Relaxed structures: Im-3m V(100) on P63/mmc MgMoN2(10-10)

7 cells of V(100) on 2 of MgMoN2(10-10), with [001] along [1-210]; the film is strained by +0.8% and −2.4% in the plane and +0.9% along its normal. The learned potential PET-MAD placed the film on the substrate, for up to three pairs of terminations. DFT then relaxed up to 6 Å on each side of the interface, with the rest of the substrate held and the rest of the film rigid, and the same atoms of each slab alone.

The interface (Mg36Mo36N72V56), relaxed in r2SCAN+rVV10:
200
Lattice="2.9063 0 0 0 21.0089 0 0 0 48" pbc="T T F"
Mo 2.902 7.877 6.713
Mo 2.902 18.382 6.713
N 1.452 6.571 7.338
N 1.452 9.183 7.341
N 1.452 17.076 7.338
N 1.452 19.687 7.341
Mg 0 0.058 8.166
Mg 2.906 5.196 8.167
Mg 0 10.562 8.166
Mg 2.906 15.701 8.167
N 1.452 1.326 9.011
N 1.452 3.925 9.011
N 1.452 11.83 9.011
N 1.452 14.43 9.011
Mo 1.453 7.878 9.064
Mo 1.453 18.382 9.064
Mo 0.003 2.626 9.781
Mo 0.003 13.13 9.781
N 2.906 6.595 9.877
N 0 9.161 9.876
N 2.906 17.099 9.877
N 0 19.665 9.876
Mg 1.454 0.024 10.68
Mg 1.453 5.229 10.68
Mg 1.454 10.529 10.68
Mg 1.453 15.733 10.68
N 0.001 1.36 11.527
N 0.001 3.893 11.526
Mo 0.001 7.878 11.537
N 0.001 11.864 11.527
N 0.001 14.398 11.526
Mo 0.001 18.382 11.537
Mo 1.453 2.626 12.355
N 1.453 6.586 12.355
N 1.453 9.171 12.355
Mo 1.453 13.131 12.355
N 1.453 17.09 12.355
N 1.453 19.675 12.355
Mg 0 0 13.194
Mg 0 5.252 13.194
Mg 0 10.505 13.194
Mg 0 15.757 13.194
N 1.453 1.334 14.033
N 1.453 3.919 14.033
Mo 1.453 7.878 14.033
N 1.453 11.838 14.033
N 1.453 14.423 14.033
Mo 1.453 18.383 14.033
Mo 0 2.626 14.872
N 0 6.586 14.872
N 0 9.171 14.872
Mo 0 13.131 14.872
N 0 17.09 14.872
N 0 19.675 14.872
Mg 1.453 0 15.711
Mg 1.453 5.252 15.711
Mg 1.453 10.505 15.711
Mg 1.453 15.757 15.711
N 0 1.334 16.55
N 0 3.919 16.55
Mo 0 7.878 16.55
N 0 11.838 16.55
N 0 14.423 16.55
Mo 0 18.383 16.55
Mo 1.453 2.626 17.389
N 1.453 6.586 17.389
N 1.453 9.171 17.389
Mo 1.453 13.131 17.389
N 1.453 17.09 17.389
N 1.453 19.675 17.389
Mg 0 0 18.228
Mg 0 5.252 18.228
Mg 0 10.505 18.228
Mg 0 15.757 18.228
N 1.453 1.334 19.067
N 1.453 3.919 19.067
Mo 1.453 7.878 19.067
N 1.453 11.838 19.067
N 1.453 14.423 19.067
Mo 1.453 18.383 19.067
Mo 0 2.626 19.906
N 0 6.586 19.906
N 0 9.171 19.906
Mo 0 13.131 19.906
N 0 17.09 19.906
N 0 19.675 19.906
Mg 1.453 0 20.745
Mg 1.453 5.252 20.745
Mg 1.453 10.505 20.745
Mg 1.453 15.757 20.745
N 0 1.334 21.584
N 0 3.919 21.584
Mo 0 7.878 21.584
N 0 11.838 21.584
N 0 14.423 21.584
Mo 0 18.383 21.584
Mo 1.453 2.626 22.423
N 1.453 6.586 22.423
N 1.453 9.171 22.423
Mo 1.453 13.131 22.423
N 1.453 17.09 22.423
N 1.453 19.675 22.423
Mg 0 0 23.262
Mg 0 5.252 23.262
Mg 0 10.505 23.262
Mg 0 15.757 23.262
N 1.453 1.334 24.098
N 1.453 3.915 24.08
Mo 1.453 7.878 24.084
N 1.453 11.841 24.08
N 1.453 14.422 24.098
Mo 1.453 18.383 24.138
Mo 0 2.633 24.913
N 0 6.602 24.915
N 0 9.154 24.915
Mo 0 13.124 24.913
N 0 17.112 24.987
N 0 19.653 24.988
Mg 1.453 5.277 25.761
Mg 1.453 10.478 25.76
Mg 1.453 15.761 25.816
Mg 1.453 21.003 25.816
N 0 1.377 26.61
N 0 3.942 26.554
Mo 0 7.877 26.614
N 0 11.814 26.553
N 0 14.379 26.61
Mo 0 18.382 26.741
Mo 1.454 2.694 27.378
N 1.453 6.598 27.376
N 1.453 9.158 27.374
Mo 1.454 13.062 27.378
N 1.454 17.059 27.504
N 1.454 19.705 27.506
Mg 0.001 5.478 28.316
Mg 0.001 10.277 28.314
Mg 0 15.759 28.365
Mg 0 21.005 28.366
N 1.454 4.135 29.099
N 1.454 11.618 29.099
N 1.454 1.42 29.155
N 1.454 14.335 29.158
Mo 0.001 2.799 29.73
Mo 0.001 12.954 29.729
V 1.453 4.741 31.035
V 1.454 11.006 31.032
V 1.454 17.097 31.009
V 1.454 19.644 31.006
V 1.447 7.875 31.069
V 1.457 1.368 31.267
V 1.456 14.371 31.273
V 0.004 6.358 32.381
V 0.004 9.382 32.379
V 0.007 18.371 32.527
V 0.007 3.281 32.593
V 0.007 12.456 32.592
V 0.008 0.178 32.703
V 0.007 15.557 32.711
V 1.462 7.868 33.907
V 1.465 4.886 33.981
V 1.465 10.849 33.98
V 1.466 1.878 34.091
V 1.466 13.855 34.095
V 1.465 16.908 34.097
V 1.465 19.838 34.093
V 0.016 6.376 35.502
V 0.016 9.358 35.502
V 0.017 0.398 35.6
V 0.017 3.394 35.56
V 0.017 12.34 35.561
V 0.017 15.337 35.603
V 0.016 18.373 35.591
V 1.472 1.865 37.036
V 1.472 4.866 37.036
V 1.472 7.867 37.036
V 1.472 10.869 37.036
V 1.472 13.87 37.036
V 1.472 16.871 37.036
V 1.472 19.872 37.036
V 0.018 0.363 38.572
V 0.018 3.365 38.572
V 0.018 6.366 38.572
V 0.018 9.367 38.572
V 0.018 12.368 38.572
V 0.018 15.37 38.572
V 0.018 18.371 38.572
V 1.471 1.861 40.08
V 1.471 4.862 40.08
V 1.471 7.863 40.08
V 1.471 10.864 40.08
V 1.471 13.866 40.08
V 1.471 16.867 40.08
V 1.471 19.868 40.08
V 0.015 0.357 41.437
V 0.015 3.359 41.437
V 0.015 6.36 41.437
V 0.015 9.361 41.437
V 0.015 12.362 41.437
V 0.015 15.364 41.437
V 0.015 18.365 41.437

The strained slab of Im-3m V(100) alone (V56), relaxed in r2SCAN+rVV10:
56
Lattice="2.9063 0 0 0 21.0089 0 0 0 24" pbc="T T F"
V 1.47 1.859 6.905
V 1.47 4.86 6.905
V 1.47 7.861 6.905
V 1.47 10.862 6.905
V 1.47 13.864 6.905
V 1.47 16.865 6.905
V 1.47 19.866 6.905
V 0.019 0.36 8.224
V 0.019 3.361 8.224
V 0.019 6.363 8.224
V 0.019 9.364 8.224
V 0.019 12.365 8.224
V 0.019 15.366 8.224
V 0.019 18.368 8.224
V 1.473 1.862 9.723
V 1.473 4.863 9.723
V 1.473 7.864 9.723
V 1.473 10.866 9.723
V 1.473 13.867 9.723
V 1.473 16.868 9.723
V 1.473 19.869 9.723
V 0.022 0.362 11.266
V 0.022 3.364 11.266
V 0.022 6.365 11.266
V 0.022 9.366 11.266
V 0.022 12.367 11.266
V 0.022 15.369 11.266
V 0.022 18.37 11.266
V 1.475 1.864 12.729
V 1.475 4.865 12.729
V 1.475 7.866 12.729
V 1.475 10.868 12.729
V 1.475 13.869 12.729
V 1.475 16.87 12.729
V 1.475 19.871 12.729
V 0.022 0.362 14.265
V 0.022 3.363 14.265
V 0.022 6.365 14.265
V 0.022 9.366 14.265
V 0.022 12.367 14.265
V 0.022 15.369 14.265
V 0.022 18.37 14.265
V 1.475 1.859 15.773
V 1.475 4.861 15.773
V 1.475 7.862 15.773
V 1.475 10.863 15.773
V 1.475 13.865 15.773
V 1.475 16.866 15.773
V 1.475 19.867 15.773
V 0.019 0.356 17.13
V 0.019 3.357 17.13
V 0.019 6.359 17.13
V 0.019 9.36 17.13
V 0.019 12.361 17.13
V 0.019 15.363 17.13
V 0.019 18.364 17.13
